Relaxed point defects in SrZrSe3 (Pnma)

Each is one defect in a periodic cell, named by the atoms that it adds and removes. Nearby atoms may have rearranged, and its site needn't be the most stable one. Unless it was free, the lattice is the bulk crystal's, which may come from another functional.

One Se vacancy (Se35Sr12Zr12, charge +2), relaxed in r2SCAN:
59
Lattice="-7.4971 0 7.0144 0 -10.2275 7.0144 7.4971 10.2275 7.0144" pbc="T T T"
Zr -0.295 -0.108 3.371
Se 0.206 -2.525 4.245
Se 2.304 4.6 4.812
Se -1.44 -5.645 5.679
Se -1.381 0.545 5.706
Se -3.648 -2.551 6.338
Sr 0.663 -7.641 6.881
Sr 0.538 2.72 6.92
Zr -3.703 0.019 7.048
Zr 3.769 5.149 7.001
Sr -0.672 -2.58 7.203
Se 3.537 2.52 7.622
Se -3.842 2.587 7.722
Se 1.448 -0.505 8.232
Se 1.427 -4.605 8.297
Se 1.437 5.637 8.307
Se -5.988 -0.488 8.477
Se -2.266 -4.703 9.165
Se -2.309 -0.559 9.225
Se 5.192 5.612 9.207
Se 5.069 9.651 9.197
Se 0.017 -7.755 9.95
Se -0.133 2.568 9.863
Sr -4.381 -2.734 10.194
Sr 3.036 -2.63 10.318
Sr 3.066 7.574 10.353
Zr 0.009 -5.122 10.515
Zr -0.022 -0.014 10.474
Zr 0.005 5.152 10.526
Sr -3.052 -7.599 10.716
Sr 4.442 2.575 10.683
Sr -3.054 2.687 10.693
Se 0.112 -2.551 11.203
Se 0.148 7.687 11.266
Se -5.186 -5.627 11.813
Se 2.285 0.536 11.767
Se 2.318 4.572 11.787
Se -5.139 -9.668 11.86
Se -1.472 -5.556 12.695
Se -1.557 0.543 12.669
Se 6.066 0.546 12.744
Se -1.444 4.604 12.721
Se -3.655 -2.458 13.242
Se 3.899 -2.551 13.277
Sr 0.627 2.547 13.796
Zr 3.665 0.012 13.913
Zr -3.772 -5.049 14.004
Zr 3.74 5.075 13.98
Sr -0.655 -2.585 14.192
Sr -0.636 7.681 14.224
Zr -3.565 -0.039 14.327
Se 3.583 2.528 14.743
Se 1.428 -0.548 15.329
Se 1.421 5.601 15.293
Se -2.305 -4.575 16.213
Se -2.276 -0.603 16.367
Se -0.112 2.546 16.798
Zr 0.011 5.103 17.525
Zr 0.132 0.042 17.617

One Sr vacancy (Se36Sr11Zr12, charge -2), relaxed in r2SCAN:
59
Lattice="-7.4971 0 7.0144 0 -10.2275 7.0144 7.4971 10.2275 7.0144" pbc="T T T"
Zr 0.038 0.036 3.559
Se 0.123 -2.573 4.232
Se 2.361 0.454 4.741
Se 2.361 4.654 4.744
Se -1.449 -5.689 5.699
Se -1.42 0.541 5.728
Se -3.605 -2.569 6.274
Sr 0.693 -7.674 6.808
Zr -3.731 -5.122 7.034
Zr -3.697 0.015 6.981
Zr 3.672 0.04 7.01
Zr 3.685 5.061 6.997
Sr -0.666 -2.55 7.23
Se 3.45 2.559 7.692
Se -3.883 2.552 7.768
Se 1.425 -4.601 8.302
Se -6.063 -0.543 8.297
Se 1.459 -0.609 8.364
Se 1.461 5.742 8.352
Se -2.3 -4.568 9.213
Se -2.296 -0.535 9.211
Se 5.165 5.628 9.223
Se 5.196 9.705 9.208
Se -0.127 -7.669 9.766
Se -0.085 2.558 9.772
Sr 3.062 -2.605 10.311
Sr -4.43 -2.538 10.305
Sr 3.067 7.693 10.303
Zr 0.006 0.037 10.501
Zr 0.017 5.064 10.476
Zr 7.481 5.101 10.507
Zr 0.025 -5.127 10.591
Sr 4.402 2.565 10.643
Sr -3.025 -7.675 10.772
Sr -3.042 2.561 10.764
Se 0.126 -2.546 11.272
Se 0.13 7.671 11.285
Se -5.193 -9.682 11.814
Se -5.195 -5.671 11.803
Se 2.318 0.546 11.829
Se 2.323 4.585 11.831
Se -1.429 -5.675 12.745
Se -1.455 0.527 12.742
Se 6.04 0.584 12.713
Se -1.449 4.607 12.737
Se -3.625 -2.558 13.301
Se 3.89 -2.544 13.302
Sr 0.666 2.561 13.755
Zr -3.711 -5.123 13.989
Zr 3.755 -0.007 14.035
Sr -0.697 -2.555 14.242
Sr -0.69 7.666 14.269
Se 3.579 2.56 14.809
Se 1.43 -0.533 15.331
Se 1.435 5.651 15.327
Se -2.296 -4.585 16.223
Se -2.328 -0.526 16.236
Se -0.141 2.547 16.762
Zr -0.021 -0.025 17.536

One Sr vacancy (Se36Sr11Zr12, charge -1, atomic moments summing to 0.6 μB), relaxed in r2SCAN:
59
Lattice="-7.4971 0 7.0144 0 -10.2275 7.0144 7.4971 10.2275 7.0144" pbc="T T T"
Zr 0.048 0.035 3.533
Se 0.118 -2.563 4.223
Se 2.363 0.451 4.734
Se 2.354 4.66 4.75
Se -1.448 -5.685 5.696
Se -1.43 0.535 5.719
Se -3.614 -2.562 6.277
Sr 0.686 -7.678 6.807
Zr -3.723 -5.123 7.036
Zr -3.71 0.011 6.988
Zr 3.673 0.037 6.997
Zr 3.686 5.072 6.991
Sr -0.67 -2.545 7.225
Se 3.473 2.556 7.677
Se -3.886 2.545 7.763
Se 1.43 -4.588 8.301
Se 1.459 -0.6 8.349
Se -6.067 -0.541 8.29
Se 1.446 5.708 8.34
Se -2.295 -4.565 9.213
Se -2.3 -0.527 9.214
Se 5.163 5.62 9.214
Se 5.199 9.71 9.216
Se -0.126 -7.668 9.768
Se -0.091 2.548 9.806
Sr 3.075 -2.584 10.319
Sr -4.427 -2.54 10.311
Sr 3.07 7.687 10.304
Zr 0.006 0.024 10.51
Zr 0.015 5.076 10.493
Zr 7.481 5.103 10.506
Zr 0.025 -5.127 10.577
Sr 4.406 2.559 10.647
Sr -3.033 -7.666 10.769
Sr -3.063 2.562 10.757
Se 0.13 -2.549 11.276
Se 0.128 7.672 11.278
Se -5.193 -9.686 11.817
Se -5.201 -5.661 11.808
Se 2.318 0.534 11.83
Se 2.327 4.588 11.831
Se -1.421 -5.668 12.747
Se -1.456 0.522 12.738
Se 6.039 0.569 12.714
Se -1.453 4.591 12.733
Se -3.642 -2.564 13.319
Se 3.891 -2.544 13.315
Sr 0.67 2.557 13.757
Zr -3.712 -5.132 13.991
Zr 3.755 -0.001 14.039
Sr -0.7 -2.549 14.252
Sr -0.686 7.661 14.269
Se 3.583 2.563 14.806
Se 1.438 -0.543 15.335
Se 1.448 5.653 15.333
Se -2.302 -4.585 16.228
Se -2.322 -0.506 16.224
Se -0.13 2.551 16.769
Zr -0.012 -0.016 17.537

One Zr vacancy (Se36Sr12Zr11, charge -4), loosely relaxed in r2SCAN:
59
Lattice="-7.4971 0 7.0144 0 -10.2275 7.0144 7.4971 10.2275 7.0144" pbc="T T T"
Zr 0.005 -5.037 3.607
Se 0.086 -2.625 4.208
Se 2.399 0.53 4.806
Se 2.334 4.606 4.798
Se -1.454 -5.755 5.753
Se -1.523 0.461 5.776
Se -3.613 -2.607 6.241
Sr 0.636 2.418 6.605
Sr 0.69 -7.77 6.882
Zr -3.749 -0.001 7.014
Zr 3.748 5.114 7.013
Zr -3.749 -5.087 7.055
Sr -0.69 -2.458 7.145
Se -3.884 2.605 7.786
Se 3.536 2.564 7.779
Se 1.453 -4.475 8.274
Se -5.975 -0.464 8.253
Se 1.462 -0.537 8.322
Se 1.441 5.696 8.317
Se -2.341 -4.456 9.229
Se 5.163 5.621 9.229
Se 5.096 9.696 9.222
Se -2.279 -0.531 9.259
Se -0.124 2.575 9.712
Se -0.086 -7.605 9.819
Sr 3.067 -2.541 10.307
Sr -4.561 -2.359 10.264
Sr 3.045 7.699 10.29
Zr -0.006 -5.194 10.419
Zr 0.023 -0.018 10.541
Zr -0.001 5.113 10.52
Sr 4.429 2.538 10.734
Sr -2.936 -7.872 10.778
Sr -3.046 2.526 10.75
Se 0.164 -2.535 11.281
Se 0.123 7.652 11.328
Se -5.219 -9.698 11.782
Se -5.156 -5.774 11.809
Se 2.31 0.551 11.833
Se 2.309 4.562 11.821
Se -1.423 -5.621 12.722
Se 6.035 0.536 12.721
Se -1.443 4.528 12.723
Se -1.387 0.573 12.758
Se -3.6 -2.569 13.227
Se 3.959 -2.565 13.263
Sr 0.714 2.553 13.826
Zr -3.792 0.013 13.906
Zr -3.749 -5.143 13.984
Sr -0.715 -2.554 14.231
Zr 3.791 -0.014 14.15
Sr -0.638 7.809 14.436
Se 3.599 2.567 14.829
Se 1.386 -0.574 15.298
Se 1.421 5.62 15.332
Se -2.311 -4.564 16.232
Se -2.311 -0.551 16.224
Se -0.164 2.534 16.775
Zr -0.023 0.016 17.516

One Zr vacancy (Se36Sr12Zr11, charge -3, atomic moments summing to 0.6 μB), relaxed in r2SCAN:
59
Lattice="-7.4971 0 7.0144 0 -10.2275 7.0144 7.4971 10.2275 7.0144" pbc="T T T"
Zr 0.001 -5.024 3.604
Se 0.076 -2.588 4.198
Se 2.401 0.51 4.78
Se 2.341 4.61 4.792
Se -1.463 -5.714 5.754
Se -1.506 0.443 5.763
Se -3.642 -2.593 6.27
Sr 0.667 2.448 6.604
Sr 0.688 -7.713 6.869
Zr -3.749 -0.002 7.014
Zr 3.748 5.114 7.013
Zr -3.766 -5.104 7.064
Sr -0.689 -2.516 7.158
Se -3.856 2.589 7.755
Se 3.552 2.553 7.765
Se 1.462 -4.516 8.272
Se 1.458 -0.551 8.304
Se -5.992 -0.446 8.265
Se 1.439 5.693 8.317
Se -2.34 -4.486 9.237
Se -2.271 -0.52 9.225
Se 5.156 5.615 9.234
Se 5.094 9.716 9.248
Se -0.111 2.568 9.706
Se -0.077 -7.64 9.829
Sr 3.071 -2.551 10.308
Sr -4.535 -2.397 10.282
Sr 3.038 7.692 10.299
Zr -0.001 -5.205 10.422
Zr 0.046 -0.013 10.534
Zr -0.001 5.111 10.52
Sr -3.039 2.535 10.741
Sr 4.424 2.549 10.734
Sr -2.963 -7.834 10.759
Se 0.159 -2.541 11.26
Se 0.11 7.655 11.335
Se -5.227 -9.708 11.817
Se -5.157 -5.743 11.804
Se 2.315 0.547 11.835
Se 2.305 4.569 11.828
Se -1.414 -5.631 12.715
Se 6.038 0.55 12.738
Se -1.392 0.553 12.738
Se -1.441 4.534 12.725
Se -3.587 -2.574 13.228
Se 3.944 -2.554 13.276
Sr 0.696 2.545 13.832
Zr -3.788 0.01 13.905
Zr -3.732 -5.125 13.977
Sr -0.697 -2.546 14.224
Zr 3.788 -0.012 14.151
Sr -0.669 7.78 14.437
Se 3.586 2.572 14.827
Se 1.391 -0.554 15.317
Se 1.412 5.63 15.338
Se -2.307 -4.568 16.227
Se -2.316 -0.549 16.222
Se -0.16 2.539 16.797
Zr -0.047 0.01 17.522

One interstitial Se atom (Se37Sr12Zr12, charge -2), relaxed in r2SCAN:
61
Lattice="-7.4971 0 7.0144 0 -10.2275 7.0144 7.4971 10.2275 7.0144" pbc="T T T"
Zr -0.062 -0.032 3.523
Se 0.009 -2.601 4.269
Se 2.257 0.453 4.775
Se 2.286 4.611 4.834
Se -1.492 -5.75 5.72
Se -1.447 0.473 5.762
Se -3.598 -2.568 6.36
Sr 0.654 2.611 6.815
Sr 0.677 -7.773 6.855
Zr 3.759 5.006 7.045
Zr -3.752 0.099 7.069
Sr -0.671 -2.52 7.444
Se 2.331 -2.545 7.418
Se 3.692 2.507 7.622
Se -3.81 2.599 7.689
Se 1.315 -5.161 8.325
Se -6.133 -0.551 8.285
Se 1.381 0.068 8.392
Se 1.481 5.631 8.38
Se -2.368 -4.606 9.232
Se 5.142 9.649 9.239
Se -2.386 -0.5 9.279
Se 5.135 5.614 9.268
Se -0.275 -7.777 9.838
Se -0.315 2.671 9.799
Sr -4.569 -2.584 10.173
Sr 3.201 -2.51 10.39
Sr 3.059 7.655 10.394
Zr -0.035 -5.153 10.49
Zr -0.036 0.063 10.513
Zr -0.063 5.144 10.496
Zr 7.452 5.098 10.565
Sr 4.365 2.563 10.657
Sr -3.168 2.532 10.787
Sr -3.119 -7.667 10.87
Se 0.254 -2.546 10.974
Se 0.122 7.693 11.319
Se -5.222 -9.72 11.848
Se -5.222 -5.598 11.794
Se 2.274 4.574 11.822
Se 2.286 0.564 11.877
Se -2.844 -2.547 12.614
Se -1.44 -5.675 12.718
Se -1.425 0.611 12.729
Se 5.992 0.552 12.713
Se -1.454 4.663 12.731
Se 3.806 -2.551 13.375
Sr 0.648 2.602 13.832
Zr -3.802 -4.774 13.93
Zr -3.799 -0.324 13.911
Zr 3.726 5.108 14.024
Sr -0.379 -2.552 14.124
Zr 3.722 0.016 14.057
Sr -0.752 7.639 14.277
Se 3.571 2.559 14.856
Se 1.357 5.602 15.305
Se 1.461 -0.499 15.407
Se -2.277 -4.453 16.134
Se -2.262 -0.574 16.141
Se -0.166 2.541 16.819
Zr -0.055 -0.015 17.548

One interstitial Se atom (Se37Sr12Zr12, charge -1, atomic moments summing to 0.7 μB), loosely relaxed in r2SCAN:
61
Lattice="-7.4971 0 7.0144 0 -10.2275 7.0144 7.4971 10.2275 7.0144" pbc="T T T"
Zr -0.053 -0.017 3.516
Se 0.021 -2.589 4.223
Se 2.274 0.468 4.782
Se 2.27 4.589 4.848
Se -1.482 -5.694 5.718
Se -1.465 0.468 5.747
Se -3.629 -2.552 6.387
Sr 0.669 2.521 6.831
Sr 0.661 -7.695 6.865
Zr 3.744 5.028 7.038
Se 2.489 -2.553 7.062
Zr -3.769 0.105 7.064
Sr -0.678 -2.529 7.336
Se 3.647 2.496 7.669
Se -3.859 2.62 7.719
Se -6.142 -0.519 8.278
Se 1.315 -4.946 8.379
Se 1.366 -0.157 8.426
Se 1.484 5.61 8.395
Se -2.355 -4.599 9.247
Se 5.14 5.618 9.248
Se 5.148 9.663 9.231
Se -2.375 -0.495 9.268
Se -0.229 -7.738 9.841
Se -0.275 2.636 9.79
Sr -4.571 -2.573 10.101
Sr 3.058 -2.534 10.291
Sr 3.073 7.656 10.4
Zr -0.054 -5.14 10.547
Zr -0.047 5.124 10.526
Zr 7.461 5.093 10.546
Zr -0.062 0.052 10.554
Sr 4.365 2.561 10.686
Sr -3.117 -7.684 10.81
Sr -3.157 2.562 10.767
Se 0.16 -2.545 11.199
Se 0.12 7.683 11.293
Se -5.217 -5.618 11.803
Se 2.281 4.582 11.834
Se -5.227 -9.698 11.857
Se 2.27 0.567 11.876
Se -2.828 -2.552 12.59
Se 6.008 0.557 12.725
Se -1.464 4.63 12.729
Se -1.441 -5.752 12.757
Se -1.435 0.662 12.759
Se 3.816 -2.563 13.298
Zr -3.732 -4.88 13.929
Zr -3.727 -0.223 13.917
Sr 0.668 2.617 13.855
Zr 3.725 -0.009 14.034
Zr 3.737 5.104 14.034
Sr -0.422 -2.551 14.308
Sr -0.753 7.651 14.262
Se 3.599 2.556 14.816
Se 1.354 5.592 15.292
Se 1.475 -0.485 15.419
Se -2.306 -4.474 16.167
Se -2.291 -0.596 16.168
Se -0.178 2.538 16.823
Zr -0.041 -0.008 17.569

One interstitial Sr atom (Se36Sr13Zr12, charge +2), loosely relaxed in r2SCAN:
61
Lattice="-7.4971 0 7.0144 0 -10.2275 7.0144 7.4971 10.2275 7.0144" pbc="T T T"
Zr -0.022 0.02 3.525
Se 0.072 -2.585 4.106
Se 2.33 0.543 4.714
Se 2.336 4.715 4.755
Se -1.469 -5.716 5.712
Se -1.467 0.53 5.702
Se -3.684 -2.574 6.196
Sr 0.609 -7.794 6.796
Sr 0.631 2.591 6.76
Zr -3.762 -0.038 6.997
Zr 3.723 5.028 7.036
Sr -0.771 -2.562 7.096
Sr 6.831 7.647 7.614
Se -3.907 2.527 7.721
Se 3.581 2.524 7.729
Se 1.253 -4.787 8.086
Se 1.26 -0.337 8.098
Se 1.322 5.588 8.231
Se -6.07 -0.5 8.296
Se -2.341 -4.585 9.175
Se -2.342 -0.558 9.179
Se 5.167 9.859 9.246
Sr 2.665 -2.571 9.337
Se 5.15 5.464 9.277
Se -0.079 -7.667 9.829
Se -0.166 2.565 9.805
Sr 3.158 7.666 10.131
Sr -4.456 -2.581 10.272
Zr -0.007 -5.123 10.439
Zr -0.022 0.003 10.424
Zr 0.132 5.063 10.462
Zr 7.462 5.032 10.553
Sr -3.052 -7.674 10.657
Sr 4.408 2.473 10.723
Sr -3.108 2.632 10.696
Se 0.201 -2.55 11.098
Sr 5.105 -2.579 11.403
Se 0.428 7.646 11.407
Se -5.196 -5.717 11.745
Se -5.175 -9.658 11.779
Se 2.308 0.412 11.762
Se 2.319 4.506 11.774
Se 5.983 0.304 12.641
Se -1.469 -5.609 12.654
Se -1.461 0.526 12.668
Se -1.504 4.766 12.666
Se -3.776 -2.579 13.32
Sr 0.606 2.594 13.768
Zr -3.772 -5.239 13.903
Se 3.696 -2.568 13.878
Zr -3.738 0.036 13.873
Zr 3.685 0.08 14.038
Zr 3.721 5.145 14.007
Sr -0.729 -2.582 14.06
Se 3.559 2.566 14.713
Se 1.319 -0.521 15.242
Se 1.418 5.548 15.318
Se -2.337 -0.59 16.142
Se -2.338 -4.58 16.153
Se -0.157 2.503 16.785
Zr 0.131 0.019 17.479

One interstitial Zr atom (Se36Sr12Zr13, charge +4), loosely relaxed in r2SCAN:
61
Lattice="-7.4971 0 7.0144 0 -10.2275 7.0144 7.4971 10.2275 7.0144" pbc="T T T"
Zr 1.85 2.529 2.696
Zr -0.289 -0.14 3.582
Se 0.15 -2.538 4.265
Se 2.245 4.378 4.639
Se 2.246 0.702 4.658
Se -1.485 -5.532 5.649
Se -1.504 0.678 5.717
Sr 0.581 -7.66 6.36
Se -3.698 -2.552 6.388
Sr 0.723 2.553 6.905
Zr -3.717 -0.079 7.02
Zr 3.87 5.16 7.059
Sr -0.667 -2.696 7.257
Se 3.754 2.563 7.628
Se -3.758 2.553 7.9
Se 1.436 -0.558 8.188
Se 1.474 5.601 8.217
Se 1.407 -5.05 8.388
Se -6.075 -0.093 8.421
Se -2.397 -4.594 9.221
Se -2.235 -0.578 9.181
Se 5.201 5.698 9.199
Se 5.131 9.627 9.164
Se -0.603 -7.686 9.509
Se -0.028 2.54 9.845
Sr 3.102 -2.603 10.202
Sr -4.427 -2.501 10.268
Zr 0.065 -0.018 10.422
Zr 0.071 5.135 10.44
Sr 3.075 7.642 10.363
Zr -0.267 -5.02 10.615
Sr -3.361 -7.664 10.682
Sr 4.424 2.552 10.696
Se 0.197 -2.603 11.201
Sr -2.664 2.549 11.177
Se 0.123 7.661 11.174
Se 2.321 0.484 11.749
Se -5.19 -9.795 11.849
Se -5.195 -5.533 11.832
Se 2.33 4.596 11.774
Se -1.362 0.328 12.732
Se 6.024 0.459 12.671
Se -1.495 -5.773 12.753
Se -1.329 4.701 12.758
Se 3.881 -2.613 13.183
Se -3.711 -2.551 13.329
Sr 0.659 2.512 13.831
Zr 3.703 -0.067 13.913
Zr -3.748 -5.039 14.032
Zr 3.727 5.03 13.965
Zr -3.664 0.016 14.094
Sr -0.662 -2.572 14.211
Sr -0.625 7.774 14.158
Se 3.607 2.516 14.658
Se 1.445 -0.542 15.297
Se 1.421 5.69 15.296
Se -2.256 -4.584 16.185
Se -2.321 -0.52 16.227
Se -0.064 2.561 16.89
Zr 0.035 5.121 17.445
Zr 0.03 -0.053 17.492

One interstitial Zr atom (Se36Sr12Zr13, charge +3, atomic moments summing to 0.7 μB), loosely relaxed in r2SCAN:
61
Lattice="-7.4971 0 7.0144 0 -10.2275 7.0144 7.4971 10.2275 7.0144" pbc="T T T"
Zr 1.834 2.649 2.747
Zr -0.28 -0.11 3.528
Se 0.147 -2.516 4.268
Se 2.25 0.728 4.659
Se 2.313 4.453 4.708
Se -1.481 -5.548 5.661
Se -1.509 0.686 5.685
Sr 0.592 -7.676 6.378
Se -3.685 -2.549 6.369
Sr 0.713 2.551 6.917
Zr -3.72 -0.067 6.996
Zr 3.854 5.153 7.053
Sr -0.671 -2.706 7.273
Se 3.75 2.558 7.63
Se -3.764 2.555 7.916
Se 1.424 -0.544 8.179
Se 1.475 5.601 8.234
Se 1.432 -4.983 8.358
Se -6.073 -0.104 8.403
Se -2.402 -4.587 9.237
Se -2.247 -0.56 9.158
Se 5.208 5.694 9.206
Se 5.113 9.592 9.156
Se -0.647 -7.715 9.458
Se -0.027 2.526 9.864
Sr 3.086 -2.598 10.208
Sr -4.428 -2.494 10.262
Zr 0.047 -0.088 10.439
Sr 3.064 7.627 10.358
Zr 0.077 5.109 10.463
Zr -0.185 -5.179 10.582
Sr -3.351 -7.621 10.693
Sr 4.42 2.559 10.694
Se 0.17 -2.64 11.144
Sr -2.67 2.563 11.185
Se 0.123 7.662 11.178
Se 2.323 0.477 11.738
Se -5.188 -9.781 11.82
Se -5.203 -5.531 11.849
Se 2.337 4.603 11.794
Se -1.363 0.339 12.735
Se 6.018 0.462 12.665
Se -1.479 -5.76 12.761
Se -1.306 4.701 12.778
Se 3.884 -2.608 13.186
Se -3.689 -2.553 13.312
Sr 0.667 2.506 13.819
Zr 3.694 -0.066 13.915
Zr 3.735 5.045 14.025
Zr -3.732 -5.071 14.056
Zr -3.683 -0.008 14.068
Sr -0.662 -2.59 14.166
Sr -0.628 7.765 14.16
Se 3.596 2.509 14.673
Se 1.429 -0.553 15.283
Se 1.42 5.693 15.307
Se -2.255 -4.573 16.207
Se -2.325 -0.521 16.214
Se -0.07 2.566 16.882
Zr 0.017 -0.056 17.483
Zr 0.023 5.132 17.473

Se in place of one Sr atom (Se37Sr11Zr12, charge +2), relaxed in r2SCAN:
60
Lattice="-7.4971 0 7.0144 0 -10.2275 7.0144 7.4971 10.2275 7.0144" pbc="T T T"
Zr 0.031 0.081 3.47
Zr 0.052 -5.071 3.64
Se 0.09 -2.536 4.224
Se 2.329 0.484 4.743
Se 2.147 4.357 5.012
Se -1.386 0.584 5.724
Se -1.431 -5.656 5.764
Se -3.594 -2.591 6.401
Sr 0.658 -7.789 6.753
Zr -3.627 0.02 6.966
Zr 3.938 5.138 7.037
Se 0.884 3.37 7.068
Sr -0.629 -2.594 7.236
Se -3.906 2.55 7.707
Se 3.291 2.575 7.789
Se 1.312 5.47 8.184
Se 1.443 -0.557 8.301
Se -6.039 -0.501 8.292
Se 1.524 -4.557 8.484
Se -2.279 -0.531 9.213
Se 5.178 5.62 9.234
Se 5.235 9.685 9.16
Se -2.352 -4.591 9.307
Se -0.112 2.605 9.579
Se -0.172 -7.633 9.726
Sr -4.458 -2.49 10.279
Sr 3.123 -2.376 10.254
Zr -0.069 -5.089 10.499
Zr 0.021 -0.038 10.477
Sr 3.224 7.788 10.479
Sr -3.096 2.474 10.639
Zr -0.035 5.056 10.642
Sr -3.073 -7.701 10.773
Sr 4.441 2.553 10.783
Se 0.186 7.606 11.07
Se 0.174 -2.551 11.289
Se -5.157 -9.772 11.793
Se 2.317 0.53 11.811
Se 2.296 4.57 11.835
Se -5.163 -5.63 11.895
Se 6.074 0.38 12.659
Se -1.463 0.605 12.662
Se -1.343 -5.673 12.848
Se -1.424 4.404 12.766
Se -3.622 -2.591 13.284
Se 3.879 -2.647 13.264
Zr -3.823 -0.043 13.913
Sr 0.729 2.44 13.907
Zr 3.769 -0.021 14.024
Zr -3.737 -5.137 14.132
Zr 3.699 5.095 14.083
Sr -0.738 -2.488 14.24
Sr -0.598 7.703 14.19
Se 3.69 2.51 14.746
Se 1.485 -0.615 15.294
Se 1.413 5.591 15.353
Se -2.293 -0.364 16.124
Se -2.349 -4.589 16.333
Se -0.081 2.569 16.882
Zr 0.027 0.037 17.474

Se in place of one Sr atom (Se37Sr11Zr12, charge -2), loosely relaxed in r2SCAN:
60
Lattice="-7.4971 0 7.0144 0 -10.2275 7.0144 7.4971 10.2275 7.0144" pbc="T T T"
Zr 0.051 0.051 3.516
Se 0.085 -2.554 4.227
Se 2.409 0.301 4.595
Se 2.399 4.816 4.621
Se -1.431 0.561 5.698
Se -1.414 -5.567 5.801
Se -3.654 -2.548 6.282
Sr 0.673 -7.679 6.804
Zr -3.718 0.065 6.919
Zr 3.683 0.191 7.01
Zr 3.694 4.885 7.038
Zr -3.791 -5.064 7.082
Se 2.344 2.55 7.061
Sr -0.704 -2.523 7.224
Se -3.904 2.582 7.674
Se 1.395 -4.576 8.258
Se -6.094 -0.53 8.25
Se 1.466 -0.609 8.352
Se 4.354 2.534 8.372
Se 1.47 5.739 8.373
Se -2.348 -4.573 9.225
Se -2.338 -0.516 9.169
Se 5.165 5.753 9.215
Se 5.146 9.715 9.234
Se -0.125 2.556 9.739
Se -0.136 -7.647 9.754
Sr -4.469 -2.558 10.286
Sr 3.018 -2.57 10.3
Sr 3.021 7.7 10.326
Zr -0.042 0.049 10.437
Zr -0.036 5.057 10.434
Zr 7.392 5.154 10.514
Zr 0.042 -5.098 10.579
Sr -3.127 2.568 10.642
Sr -3.042 -7.654 10.716
Se 0.048 -2.515 11.217
Se 0.09 7.633 11.292
Sr 4.401 2.55 11.382
Se -5.241 -9.661 11.761
Se -5.238 -5.67 11.756
Se 2.25 0.468 11.867
Se 2.251 4.63 11.868
Se -1.45 -5.641 12.715
Se -1.516 0.588 12.682
Se -1.518 4.543 12.703
Se 6.073 0.434 12.807
Se 3.838 -2.627 13.321
Se -3.65 -2.503 13.286
Sr 0.632 2.552 13.799
Zr -3.765 -5.039 13.921
Zr 3.699 -0.148 14.061
Sr -0.704 -2.618 14.191
Sr -0.726 7.683 14.268
Se 3.597 2.546 14.695
Se 1.373 -0.537 15.339
Se 1.373 5.622 15.342
Se -2.326 -4.595 16.195
Se -2.299 -0.681 16.19
Se -0.41 2.542 16.783
Zr -0.106 -0.091 17.524

Se in place of one Sr atom (Se37Sr11Zr12, charge +1, atomic moments summing to 0.7 μB), loosely relaxed in r2SCAN:
60
Lattice="-7.4971 0 7.0144 0 -10.2275 7.0144 7.4971 10.2275 7.0144" pbc="T T T"
Zr 0.017 0.066 3.472
Zr 0.062 -5.105 3.636
Se 0.1 -2.552 4.219
Se 2.362 0.443 4.696
Se 2.14 4.334 4.995
Se -1.397 0.55 5.708
Se -1.426 -5.669 5.777
Se -3.587 -2.605 6.347
Sr 0.682 -7.771 6.781
Zr -3.645 -0.022 6.948
Se 0.97 3.226 6.865
Zr 3.826 5.18 7.12
Sr -0.633 -2.608 7.229
Se -3.87 2.527 7.723
Se 3.28 2.552 7.719
Se 1.46 -0.583 8.277
Se -6.052 -0.509 8.277
Se 1.474 5.757 8.389
Se 1.534 -4.587 8.472
Se -2.269 -0.541 9.199
Se 5.199 9.665 9.181
Se -2.354 -4.583 9.295
Se 5.185 5.595 9.269
Se -0.078 2.601 9.614
Se -0.171 -7.64 9.739
Sr 3.12 -2.376 10.237
Sr -4.459 -2.489 10.269
Zr 0.029 0.019 10.437
Sr 3.105 7.726 10.413
Zr -0.092 -5.066 10.507
Zr -0.006 5.078 10.597
Sr -3.04 2.496 10.674
Sr -3.061 -7.707 10.781
Sr 4.426 2.559 10.756
Se 0.105 7.658 11.234
Se 0.178 -2.544 11.26
Se -5.164 -9.751 11.801
Se 2.31 0.537 11.812
Se -5.155 -5.651 11.903
Se 2.293 4.553 11.871
Se 6.038 0.484 12.691
Se -1.452 0.581 12.663
Se -1.318 -5.69 12.834
Se -1.472 4.479 12.757
Se 3.897 -2.611 13.233
Se -3.586 -2.621 13.259
Zr -3.798 -0.084 13.882
Sr 0.683 2.493 13.879
Zr 3.749 -0.017 14.026
Zr -3.708 -5.167 14.128
Zr 3.702 5.077 14.077
Sr -0.679 -2.533 14.232
Sr -0.642 7.676 14.26
Se 3.633 2.526 14.788
Se 1.456 -0.573 15.319
Se 1.425 5.609 15.368
Se -2.293 -0.377 16.122
Se -2.322 -4.562 16.313
Se -0.1 2.567 16.865
Zr -0.001 0.003 17.514
